Relaxed point defects in Si7C7H4 (Amm2)

Each is one defect in a periodic cell, named by the atoms that it adds and removes. Nearby atoms may have rearranged, and its site needn't be the most stable one. Unless it was free, the lattice is the bulk crystal's, which may come from another functional.

One H vacancy (C84H47Si84, charge +1), relaxed in r2SCAN+rVV10:
215
Lattice="-12.3441 0 0 0 0 13.1098 0 13.1888 6.5549" pbc="T T T"
Si -6.17 -0.001 0.001
Si -3.089 -0.001 0.001
C -7.713 0.001 1.097
C -4.629 0.002 1.095
C -1.545 0.001 1.097
Si -10.801 1.491 2.21
Si -7.705 1.531 2.189
Si -4.629 1.536 2.188
Si -1.553 1.532 2.189
Si -10.801 4.334 2.367
C -9.252 4.606 3.247
C -0.005 4.607 3.246
C -9.256 1.536 3.283
C -6.171 1.538 3.282
C -3.087 1.538 3.282
C -0.002 1.536 3.284
C -6.171 4.583 3.259
C -3.087 4.583 3.258
H -12.298 5.49 3.898
H -9.304 5.49 3.898
H -6.168 5.495 3.876
H -3.089 5.495 3.876
Si -9.249 3.041 4.407
Si -0.009 3.041 4.407
Si -6.166 3.072 4.378
Si -3.092 3.072 4.378
Si -10.801 8.598 4.39
Si -7.714 8.593 4.387
Si -4.629 8.592 4.385
Si -1.543 8.593 4.387
C -9.258 8.614 5.437
C -6.172 8.612 5.436
C -3.086 8.612 5.436
C 0 8.614 5.437
C -7.715 0 5.468
C -4.629 0.001 5.464
C -1.544 0 5.468
C -10.801 3.08 5.465
C -7.711 3.085 5.463
C -4.629 3.08 5.463
C -1.546 3.085 5.463
H -10.8 5.824 5.721
H -7.719 5.829 5.719
H -4.629 5.831 5.725
H -1.538 5.829 5.719
H -9.257 7.704 6.059
H -6.171 7.702 6.056
H -3.086 7.702 6.056
H 0 7.704 6.059
Si -10.801 1.528 6.572
Si -7.715 1.533 6.565
Si -4.629 1.538 6.559
Si -1.543 1.533 6.566
Si -10.801 4.604 6.585
Si -7.714 4.607 6.579
Si -4.628 4.601 6.574
Si -1.543 4.607 6.579
Si -9.257 10.116 6.566
Si -6.171 10.115 6.563
Si -3.087 10.115 6.563
Si -0.002 10.116 6.566
Si -9.251 13.186 6.557
Si -0.007 13.187 6.557
C -6.173 1.541 7.648
C -3.086 1.541 7.648
C -9.257 4.581 7.627
C -6.172 4.582 7.623
C -3.085 4.582 7.623
C 0 4.582 7.626
C -10.801 10.114 7.649
C -7.714 10.113 7.648
C -4.629 10.113 7.647
C -1.544 10.113 7.648
C -10.801 13.187 7.647
C -9.258 1.539 7.654
C 0 1.54 7.654
H -10.801 7.362 7.909
H -7.715 7.361 7.908
H -4.629 7.361 7.907
H -1.542 7.361 7.908
H -12.342 5.494 8.245
H -9.259 5.493 8.245
H -6.172 5.493 8.243
H -3.085 5.493 8.243
Si -6.173 0 8.742
Si -3.086 0 8.743
Si -6.171 3.076 8.748
Si -3.087 3.076 8.748
Si -7.713 11.648 8.746
Si -1.545 11.648 8.747
Si -4.629 11.65 8.745
Si -9.257 3.075 8.752
Si -0.001 3.076 8.752
Si -10.801 8.593 8.759
Si -7.714 8.592 8.756
Si -4.629 8.592 8.755
Si -1.543 8.592 8.757
Si -10.801 11.642 8.752
C -10.801 0.005 9.839
C -7.714 0.003 9.837
C -4.629 0.003 9.833
C -1.544 0.003 9.837
C -10.801 3.08 9.836
C -7.714 3.081 9.834
C -4.629 3.081 9.832
C -1.544 3.082 9.834
C -9.257 8.611 9.807
C -6.171 8.613 9.806
C -3.086 8.613 9.806
C 0 8.611 9.807
C -9.257 11.65 9.838
C -6.172 11.653 9.836
C -3.086 11.653 9.836
C -0.001 11.65 9.839
H -10.801 5.833 10.104
H -7.719 5.833 10.099
H -4.629 5.833 10.095
H -1.538 5.833 10.099
H -9.257 7.701 10.429
H -6.171 7.702 10.426
H -3.086 7.702 10.426
H 0.001 7.701 10.429
Si -10.801 1.541 10.931
Si -7.711 1.54 10.927
Si -4.629 1.54 10.925
Si -1.547 1.54 10.927
Si -10.801 4.597 10.943
Si -7.711 4.6 10.942
Si -4.628 4.601 10.94
Si -1.546 4.6 10.941
Si -9.257 10.111 10.936
Si -6.171 10.115 10.934
Si -3.087 10.115 10.934
Si -0.001 10.111 10.936
Si -9.256 13.174 10.939
Si -6.171 13.186 10.93
Si -3.087 13.186 10.93
Si -0.002 13.175 10.939
C -9.257 1.54 12.024
C -6.17 1.54 12.021
C -3.088 1.54 12.021
C -0.002 1.54 12.024
C -9.259 4.579 12.001
C -6.171 4.582 11.995
C -3.086 4.582 11.995
C 0.001 4.579 12.001
C -10.801 10.11 12.02
C -7.715 10.113 12.019
C -4.629 10.114 12.017
C -1.544 10.113 12.019
C -10.801 13.187 12.024
H -10.8 7.353 12.291
H -7.714 7.36 12.279
H -4.629 7.362 12.277
H -1.543 7.36 12.279
H -9.253 5.491 12.622
H -6.168 5.494 12.612
H -3.089 5.494 12.612
H -0.005 5.491 12.623
Si -9.234 3.07 13.108
Si -6.166 3.074 13.114
Si -3.093 3.074 13.114
Si -0.024 3.07 13.108
Si -10.801 8.594 13.129
Si -7.713 8.593 13.126
Si -4.629 8.593 13.125
Si -1.544 8.593 13.126
Si -10.801 11.644 13.122
Si -7.715 11.648 13.12
Si -1.543 11.648 13.12
Si -4.629 11.651 13.116
C -10.801 3.078 14.191
C -7.713 3.08 14.209
C -4.629 3.08 14.205
C -1.545 3.08 14.209
C -9.257 8.611 14.179
C -6.171 8.614 14.176
C -3.086 8.614 14.176
C 0 8.611 14.178
C -9.258 11.652 14.21
C -6.172 11.652 14.206
C -3.086 11.652 14.206
C 0 11.652 14.21
H -7.707 5.837 14.467
H -4.628 5.832 14.467
H -1.549 5.837 14.466
H -9.25 7.704 14.805
H -6.17 7.704 14.797
H -3.088 7.704 14.797
H -0.007 7.704 14.805
Si -7.689 4.602 15.301
Si -4.629 4.6 15.311
Si -1.568 4.602 15.301
Si -9.258 10.116 15.309
Si -6.172 10.116 15.305
Si -3.086 10.116 15.305
Si -0.001 10.115 15.309
Si -9.257 13.187 15.303
Si -0.001 13.187 15.303
C -10.801 10.115 16.391
C -7.715 10.113 16.39
C -4.629 10.113 16.388
C -1.543 10.113 16.39
H -10.801 7.363 16.65
H -7.717 7.359 16.65
H -4.629 7.36 16.646
H -1.54 7.359 16.649
Si -10.801 11.654 17.489
Si -7.713 11.652 17.486
Si -4.629 11.652 17.483
Si -1.545 11.651 17.486
C -9.257 11.654 18.578
C -6.171 11.653 18.576
C -3.088 11.653 18.576
C -0.001 11.654 18.578

H in place of one C atom (C83H49Si84, charge +3), relaxed in r2SCAN+rVV10:
216
Lattice="-12.3441 0 0 0 0 13.1098 0 13.1888 6.5549" pbc="T T T"
C -7.719 0 1.113
C -4.629 0 1.103
C -1.538 0 1.114
Si -4.629 1.548 2.194
Si -7.696 1.563 2.191
Si -1.562 1.563 2.192
Si -10.802 1.741 2.344
C -9.25 1.526 3.281
C -6.173 1.54 3.282
C -3.085 1.54 3.283
C -0.009 1.526 3.282
C -9.257 4.587 3.251
C -6.171 4.584 3.254
C -3.087 4.584 3.254
C -0.001 4.587 3.252
H -9.254 5.498 3.872
H -6.168 5.494 3.875
H -3.089 5.494 3.875
H -0.004 5.499 3.872
Si -12.342 0 4.406
Si -9.26 0 4.405
Si -6.169 0 4.376
Si -3.089 0 4.376
Si -9.252 3.109 4.407
Si -6.168 3.083 4.382
Si -3.09 3.084 4.382
Si -0.006 3.109 4.407
Si -10.801 8.592 4.389
Si -7.713 8.584 4.386
Si -4.629 8.582 4.38
Si -1.545 8.584 4.386
C -9.258 8.612 5.44
C -6.171 8.606 5.434
C -3.087 8.606 5.435
C 0.001 8.612 5.44
C -10.801 0 5.475
C -7.715 0 5.465
C -4.629 0.001 5.463
C -1.543 0.001 5.465
C -10.801 3.083 5.468
C -7.713 3.08 5.465
C -4.629 3.08 5.463
C -1.546 3.079 5.466
H -10.801 5.833 5.722
H -7.721 5.833 5.72
H -4.629 5.835 5.723
H -1.537 5.833 5.72
H -9.255 7.699 6.057
H -6.168 7.694 6.053
H -3.089 7.694 6.053
H -0.002 7.699 6.057
Si -10.801 1.544 6.572
Si -7.713 1.541 6.564
Si -4.629 1.541 6.557
Si -1.545 1.541 6.564
Si -10.801 4.611 6.583
Si -7.714 4.609 6.576
Si -4.629 4.606 6.57
Si -1.544 4.609 6.576
Si -9.236 10.096 6.571
Si -6.163 10.102 6.561
Si -3.095 10.102 6.561
Si -0.022 10.095 6.571
C -6.172 1.54 7.649
C -3.086 1.54 7.649
C -9.257 4.58 7.626
C -6.171 4.582 7.622
C -3.086 4.582 7.622
C -0.001 4.58 7.626
C -10.801 10.12 7.641
C -9.257 1.54 7.653
C -0.001 1.54 7.653
C -7.709 10.104 7.651
C -4.629 10.108 7.65
C -1.549 10.105 7.651
H -10.818 13.187 7.677
H -10.801 7.378 7.864
H -7.721 7.355 7.9
H -4.629 7.356 7.901
H -1.536 7.355 7.9
H -9.255 5.49 8.247
H -6.171 5.492 8.243
H -3.086 5.493 8.242
H -0.003 5.49 8.247
Si -9.255 0 8.734
Si -6.165 0 8.731
Si -3.092 0 8.731
Si -0.003 0 8.734
Si -9.257 3.079 8.748
Si -6.168 3.08 8.743
Si -3.09 3.08 8.743
Si -0.001 3.079 8.748
Si -7.696 11.627 8.746
Si -4.629 11.641 8.748
Si -1.562 11.627 8.746
Si -10.801 8.558 8.772
Si -7.707 8.575 8.759
Si -4.629 8.58 8.757
Si -1.55 8.575 8.759
Si -10.802 11.447 8.899
C -10.801 0 9.832
C -7.714 0 9.833
C -4.629 0.001 9.833
C -1.544 0 9.834
C -10.801 3.075 9.838
C -7.716 3.081 9.835
C -4.629 3.08 9.832
C -1.541 3.081 9.835
C -9.257 8.602 9.807
C -6.171 8.604 9.808
C -3.087 8.604 9.808
C -0.001 8.602 9.807
C -6.173 11.649 9.837
C -3.085 11.649 9.837
C -9.25 11.663 9.836
C -0.009 11.662 9.837
H -10.801 5.827 10.095
H -7.728 5.833 10.093
H -4.629 5.835 10.087
H -1.53 5.833 10.093
H -9.253 7.69 10.427
H -6.168 7.694 10.429
H -3.09 7.694 10.429
H -0.004 7.69 10.427
Si -10.801 1.535 10.906
Si -7.685 1.545 10.904
Si -4.628 1.543 10.917
Si -1.572 1.545 10.906
Si -10.801 4.597 10.944
Si -7.713 4.606 10.942
Si -4.629 4.607 10.936
Si -1.545 4.606 10.942
Si -6.168 10.105 10.936
Si -3.09 10.105 10.936
Si -9.252 10.08 10.961
Si -0.006 10.08 10.962
C -12.331 1.545 12.03
C -9.271 1.546 12.029
C -6.17 1.541 12.022
C -3.087 1.54 12.022
C -9.259 4.576 11.996
C -6.171 4.583 11.99
C -3.087 4.583 11.99
C 0.001 4.576 11.996
C -10.801 10.106 12.023
C -7.712 10.11 12.02
C -4.629 10.109 12.018
C -1.546 10.11 12.02
H -10.801 7.356 12.275
H -7.72 7.357 12.273
H -4.629 7.355 12.276
H -1.537 7.357 12.273
H -9.255 5.489 12.614
H -6.168 5.494 12.61
H -3.089 5.494 12.61
H -0.002 5.489 12.614
Si -9.041 0 12.963
Si -0.209 0 12.97
Si -6.141 0 13.093
Si -3.115 0 13.094
Si -9.236 3.093 13.126
Si -6.163 3.086 13.116
Si -3.095 3.086 13.117
Si -0.022 3.092 13.126
Si -10.801 8.577 13.137
Si -7.713 8.58 13.131
Si -4.629 8.583 13.124
Si -1.544 8.58 13.13
Si -10.801 11.645 13.127
Si -7.713 11.649 13.119
Si -4.629 11.649 13.112
Si -1.545 11.649 13.119
C -10.801 3.068 14.195
C -7.709 3.085 14.207
C -4.629 3.081 14.206
C -1.549 3.085 14.207
C -9.257 8.608 14.18
C -6.171 8.607 14.176
C -3.086 8.607 14.176
C -0.001 8.609 14.18
C -9.257 11.649 14.208
C -6.172 11.649 14.204
C -3.086 11.649 14.204
C -0.001 11.649 14.208
H -10.801 5.808 14.416
H -7.721 5.835 14.456
H -4.629 5.833 14.458
H -1.537 5.835 14.457
H -9.254 7.699 14.802
H -6.171 7.696 14.796
H -3.086 7.696 14.795
H -0.004 7.699 14.802
Si -10.801 4.63 15.327
Si -7.707 4.615 15.315
Si -4.629 4.609 15.313
Si -1.551 4.615 15.315
Si -9.257 10.11 15.303
Si -6.167 10.109 15.297
Si -3.09 10.109 15.298
Si 0 10.11 15.303
C -10.801 10.114 16.392
C -7.716 10.108 16.389
C -4.629 10.109 16.386
C -1.541 10.108 16.39
H -10.801 7.363 16.65
H -7.728 7.357 16.646
H -4.629 7.355 16.64
H -1.53 7.357 16.646
Si -7.685 11.644 17.459
Si -4.628 11.646 17.472
Si -1.572 11.645 17.461
Si -10.801 11.654 17.461
C -12.331 11.643 18.585
C -9.27 11.643 18.584
C -6.169 11.648 18.577
C -3.088 11.648 18.577

One C vacancy (C83H48Si84, charge +2), relaxed in r2SCAN+rVV10:
215
Lattice="-12.3441 0 0 0 0 13.1098 0 13.1888 6.5549" pbc="T T T"
C -10.803 0.008 1.091
C -7.715 0.009 1.092
C -4.63 0.009 1.092
C -1.543 0.008 1.091
Si -10.782 1.52 2.187
Si -7.709 1.537 2.184
Si -4.637 1.537 2.185
Si -1.563 1.52 2.187
H -12.337 4.41 3.017
C -9.258 1.544 3.278
C -6.173 1.546 3.278
C -3.089 1.545 3.278
C -0.001 1.538 3.265
C -9.301 4.595 3.265
C -6.173 4.595 3.257
C -3.045 4.595 3.265
H -9.301 5.518 3.863
H -6.173 5.507 3.874
H -3.045 5.519 3.862
Si -6.173 0 4.37
Si -9.247 3.061 4.378
Si -6.173 3.076 4.376
Si -3.099 3.061 4.378
Si -10.805 8.601 4.387
Si -7.716 8.601 4.384
Si -4.629 8.601 4.384
Si -1.541 8.601 4.387
Si -0.001 2.836 4.537
C -9.26 8.616 5.432
C -6.173 8.617 5.431
C -3.085 8.616 5.432
C -0.001 8.62 5.436
C -10.8 0.005 5.463
C -7.715 0.009 5.462
C -4.631 0.009 5.462
C -1.546 0.005 5.463
C -10.799 3.097 5.456
C -7.718 3.092 5.456
C -4.628 3.092 5.456
C -1.547 3.098 5.455
H -10.829 5.828 5.683
H -7.722 5.839 5.703
H -4.623 5.839 5.704
H -1.519 5.829 5.684
H -9.258 7.708 6.056
H -6.173 7.708 6.054
H -3.087 7.708 6.056
H -0.001 7.709 6.055
Si -10.796 1.513 6.586
Si -7.711 1.543 6.556
Si -4.635 1.544 6.556
Si -1.55 1.513 6.586
Si -10.808 4.631 6.577
Si -7.715 4.618 6.565
Si -4.631 4.618 6.565
Si -1.538 4.631 6.578
Si -9.257 10.119 6.56
Si -6.173 10.12 6.559
Si -3.088 10.119 6.56
Si -0.001 10.12 6.562
C -9.254 1.552 7.648
C -6.173 1.552 7.646
C -3.092 1.552 7.647
C -9.262 4.591 7.61
C -6.173 4.592 7.613
C -3.085 4.591 7.61
C -0.001 4.589 7.621
C -10.801 10.119 7.644
C -7.715 10.119 7.643
C -4.63 10.119 7.643
C -1.544 10.119 7.644
C -0.001 1.546 7.652
H -10.802 7.367 7.901
H -7.717 7.367 7.901
H -4.629 7.367 7.901
H -1.543 7.367 7.901
H -9.26 5.504 8.229
H -6.173 5.505 8.229
H -3.087 5.504 8.229
H -0.001 5.499 8.243
Si -9.257 0.003 8.744
Si -6.173 0.009 8.739
Si -3.089 0.003 8.744
Si -9.258 3.09 8.745
Si -6.173 3.089 8.743
Si -3.089 3.09 8.745
Si -10.796 11.649 8.741
Si -1.549 11.649 8.741
Si -7.713 11.652 8.741
Si -4.632 11.652 8.741
Si -0.001 3.086 8.751
Si -10.8 8.597 8.752
Si -7.715 8.597 8.751
Si -4.631 8.597 8.751
Si -1.546 8.597 8.752
C -10.801 0.009 9.833
C -7.716 0.014 9.833
C -4.63 0.014 9.833
C -1.545 0.009 9.833
C -10.801 3.089 9.829
C -7.717 3.094 9.829
C -4.63 3.094 9.829
C -1.545 3.089 9.828
C -9.259 8.617 9.801
C -6.173 8.617 9.802
C -3.087 8.617 9.802
C -0.001 8.616 9.8
C -9.258 11.657 9.833
C -6.173 11.657 9.833
C -3.088 11.657 9.833
C -0.001 11.652 9.827
H -10.801 5.845 10.088
H -7.723 5.847 10.094
H -4.622 5.847 10.094
H -1.546 5.846 10.09
H -9.257 7.707 10.422
H -6.173 7.707 10.423
H -3.088 7.707 10.423
H -0.001 7.706 10.422
Si -10.8 1.546 10.921
Si -1.546 1.545 10.921
Si -7.713 1.551 10.923
Si -4.633 1.55 10.923
Si -10.8 4.612 10.929
Si -7.714 4.615 10.936
Si -4.632 4.615 10.936
Si -1.546 4.612 10.93
Si -9.256 10.115 10.93
Si -6.173 10.117 10.93
Si -3.09 10.115 10.931
Si -0.001 10.11 10.933
Si -0.001 13.147 10.944
Si -9.251 13.182 10.927
Si -3.095 13.183 10.928
C -9.262 1.548 12.02
C -3.084 1.548 12.02
C -0.001 1.545 12.014
C -6.173 1.551 12.02
C -9.262 4.592 11.993
C -6.173 4.592 11.992
C -3.084 4.592 11.993
C -0.001 4.593 11.984
C -10.801 10.117 12.015
C -7.716 10.12 12.016
C -4.63 10.12 12.016
C -1.544 10.117 12.015
H -10.805 7.359 12.289
H -7.718 7.367 12.278
H -4.628 7.367 12.278
H -1.54 7.36 12.289
H -9.257 5.514 12.599
H -6.173 5.509 12.605
H -3.091 5.513 12.601
H 0 5.511 12.592
Si -9.254 0.002 13.108
Si -6.173 0.005 13.107
Si -3.091 0.002 13.108
Si -0.001 0.002 13.106
Si -9.238 3.082 13.096
Si -6.173 3.086 13.109
Si -3.109 3.082 13.096
Si 0 3.08 13.078
Si -10.8 8.6 13.127
Si -7.714 8.599 13.124
Si -4.631 8.599 13.124
Si -1.545 8.6 13.127
Si -10.799 11.646 13.12
Si -1.546 11.646 13.12
Si -7.714 11.655 13.114
Si -4.632 11.655 13.114
C -10.818 3.08 14.2
C -7.72 3.09 14.207
C -4.626 3.09 14.207
C -1.527 3.08 14.2
C -9.258 8.618 14.176
C -6.173 8.619 14.175
C -3.087 8.618 14.176
C -0.001 8.623 14.176
C -9.258 11.659 14.205
C -6.173 11.661 14.204
C -3.088 11.659 14.205
C -0.001 11.659 14.204
H -7.745 5.851 14.47
H -4.602 5.85 14.47
H -11.109 5.865 14.638
H -1.233 5.864 14.64
H -9.253 7.713 14.805
H -6.173 7.71 14.798
H -3.092 7.713 14.806
H 0 7.726 14.815
Si -10.734 4.568 15.242
Si -1.616 4.568 15.238
Si -7.711 4.611 15.296
Si -4.637 4.611 15.296
Si -9.257 10.121 15.305
Si -6.173 10.122 15.302
Si -3.088 10.121 15.305
Si -0.001 10.124 15.306
Si -0.001 13.187 15.304
C -10.802 10.12 16.387
C -7.715 10.121 16.386
C -4.63 10.121 16.386
C -1.544 10.12 16.387
H -7.72 7.368 16.644
H -4.626 7.368 16.644
H -10.816 7.363 16.652
H -1.53 7.363 16.652
Si -10.8 11.656 17.485
Si -7.715 11.658 17.483
Si -4.63 11.658 17.483
Si -1.545 11.656 17.485
C -9.259 11.66 18.574
C -6.173 11.661 18.572
C -3.087 11.66 18.574
C -0.001 11.659 18.574

One H vacancy (C84H47Si84, charge -1), relaxed in r2SCAN+rVV10:
215
Lattice="-12.3441 0 0 0 0 13.1098 0 13.1888 6.5549" pbc="T T T"
Si -9.261 0.002 0.003
Si -6.172 0.001 0.005
Si -3.083 0.002 0.003
Si 0 0.001 0.001
C -10.802 -0.001 1.092
C -7.716 0 1.094
C -4.628 0 1.094
C -1.542 -0.001 1.092
Si -7.718 1.541 2.191
Si -4.626 1.541 2.191
Si -10.812 1.55 2.19
Si -1.532 1.55 2.19
C -9.26 4.576 3.249
C -6.171 4.573 3.244
C -3.082 4.576 3.249
C -9.259 1.537 3.278
C -6.172 1.537 3.28
C -3.085 1.537 3.278
C 0 1.526 3.287
C 0.001 4.588 3.272
H -9.26 5.481 3.876
H -6.171 5.483 3.865
H -3.083 5.481 3.876
Si 0 3.14 4.338
Si -9.26 0.005 4.37
Si -6.172 0.002 4.372
Si -3.084 0.005 4.37
Si 0 0.007 4.365
Si -9.266 3.08 4.374
Si -6.172 3.075 4.377
Si -3.077 3.079 4.373
Si -10.802 8.584 4.38
Si -7.716 8.596 4.387
Si -4.628 8.596 4.387
Si -1.541 8.584 4.38
C -9.258 8.615 5.437
C -6.172 8.615 5.438
C -3.086 8.615 5.437
C 0 8.611 5.434
C -10.801 0 5.462
C -7.715 0 5.464
C -4.629 0 5.464
C -1.543 0 5.462
C -10.801 3.075 5.457
C -7.715 3.074 5.461
C -4.629 3.074 5.461
C -1.543 3.075 5.457
H -10.77 5.848 5.735
H -7.711 5.825 5.727
H -4.632 5.825 5.727
H -1.571 5.848 5.734
H 0 7.69 6.039
H -9.257 7.702 6.053
H -6.172 7.703 6.056
H -3.086 7.702 6.053
Si -10.803 1.548 6.547
Si -1.541 1.548 6.547
Si -10.8 4.601 6.548
Si -1.543 4.601 6.548
Si -7.716 1.54 6.557
Si -4.628 1.54 6.557
Si -7.717 4.59 6.57
Si -4.626 4.59 6.569
Si -9.259 10.117 6.561
Si -6.172 10.119 6.564
Si -3.085 10.117 6.561
Si 0 10.112 6.558
C -9.259 1.535 7.648
C -3.085 1.535 7.648
C 0 1.538 7.644
C -9.259 4.57 7.619
C -6.172 4.571 7.621
C -3.084 4.57 7.619
C 0.001 4.58 7.607
C -10.802 10.112 7.645
C -7.716 10.114 7.647
C -4.628 10.114 7.647
C -1.542 10.112 7.645
C -6.172 1.535 7.651
H -10.799 7.363 7.908
H -7.714 7.364 7.91
H -4.629 7.364 7.91
H -1.545 7.363 7.908
H -9.258 5.482 8.238
H -6.171 5.482 8.24
H -3.085 5.482 8.238
H 0.001 5.489 8.229
Si -9.259 0.002 8.74
Si -6.172 0 8.743
Si -3.085 0.002 8.74
Si 0 0.005 8.737
Si -9.26 3.072 8.745
Si -6.172 3.071 8.75
Si -3.083 3.072 8.745
Si 0 3.078 8.737
Si -10.803 11.654 8.742
Si -7.716 11.654 8.745
Si -4.628 11.654 8.745
Si -1.541 11.654 8.742
Si -10.801 8.594 8.754
Si -7.715 8.597 8.756
Si -4.628 8.597 8.756
Si -1.542 8.594 8.754
C -10.802 0 9.831
C -7.715 0 9.834
C -4.629 0 9.834
C -1.542 0 9.831
C -10.803 3.076 9.83
C -7.716 3.072 9.832
C -4.628 3.072 9.832
C -1.541 3.076 9.83
C -9.258 8.614 9.806
C -6.172 8.614 9.807
C -3.086 8.614 9.806
C 0 8.61 9.806
C 0 11.645 9.834
C -9.259 11.652 9.834
C -6.172 11.652 9.835
C -3.085 11.652 9.834
H -10.802 5.825 10.094
H -7.712 5.822 10.092
H -4.631 5.822 10.093
H -1.541 5.825 10.094
H -9.257 7.701 10.423
H -6.172 7.702 10.424
H -3.086 7.701 10.423
H 0 7.696 10.42
Si -10.804 1.539 10.929
Si -7.716 1.537 10.932
Si -4.628 1.537 10.933
Si -1.54 1.539 10.929
Si -10.803 4.593 10.942
Si -7.716 4.59 10.942
Si -4.626 4.59 10.942
Si -1.54 4.593 10.942
Si -9.259 10.119 10.933
Si -6.172 10.118 10.933
Si -3.085 10.119 10.932
Si 0 10.116 10.931
C -9.258 1.535 12.017
C -6.172 1.536 12.021
C -3.086 1.535 12.016
C 0 1.536 12.019
C -9.258 4.573 11.988
C -6.172 4.572 11.989
C -3.085 4.573 11.988
C 0.001 4.574 11.991
C -10.801 10.112 12.017
C -7.715 10.113 12.017
C -4.629 10.113 12.017
C -1.543 10.112 12.017
H -10.8 7.364 12.277
H -7.714 7.364 12.279
H -4.629 7.364 12.279
H -1.544 7.364 12.277
H -9.262 5.481 12.613
H -6.171 5.482 12.61
H -3.08 5.481 12.613
H 0.001 5.479 12.618
Si -9.269 3.073 13.126
Si -6.172 3.073 13.124
Si -3.075 3.073 13.126
Si 0 3.075 13.135
Si -10.802 8.592 13.128
Si -7.715 8.595 13.127
Si -4.628 8.595 13.127
Si -1.541 8.592 13.128
Si -10.802 11.656 13.11
Si -7.715 11.653 13.114
Si -4.629 11.653 13.114
Si -1.542 11.656 13.11
C -10.794 3.08 14.2
C -7.716 3.075 14.2
C -4.628 3.075 14.2
C -1.55 3.08 14.2
C -9.257 8.612 14.177
C -6.172 8.613 14.177
C -3.086 8.612 14.177
C 0 8.609 14.179
C -9.258 11.651 14.203
C -6.172 11.652 14.205
C -3.086 11.651 14.203
C 0 11.652 14.202
H -10.791 5.812 14.458
H -7.712 5.825 14.46
H -4.631 5.825 14.46
H -1.552 5.812 14.458
H -9.259 7.698 14.793
H -6.171 7.701 14.795
H -3.084 7.699 14.793
H 0 7.695 14.796
Si -7.727 4.595 15.312
Si -4.616 4.595 15.312
Si -9.26 10.117 15.302
Si -6.172 10.117 15.304
Si -3.084 10.117 15.302
Si 0 10.116 15.301
Si -10.863 4.613 15.364
Si -1.48 4.613 15.364
C -10.801 10.113 16.385
C -7.715 10.114 16.386
C -4.628 10.114 16.386
C -1.543 10.113 16.385
H -10.798 7.357 16.645
H -1.546 7.358 16.645
H -7.713 7.365 16.651
H -4.63 7.365 16.651
Si -10.802 11.651 17.481
Si -7.716 11.653 17.484
Si -4.628 11.653 17.484
Si -1.542 11.651 17.481
C 0 11.649 18.571
C -9.259 11.651 18.573
C -6.172 11.652 18.574
C -3.085 11.651 18.573
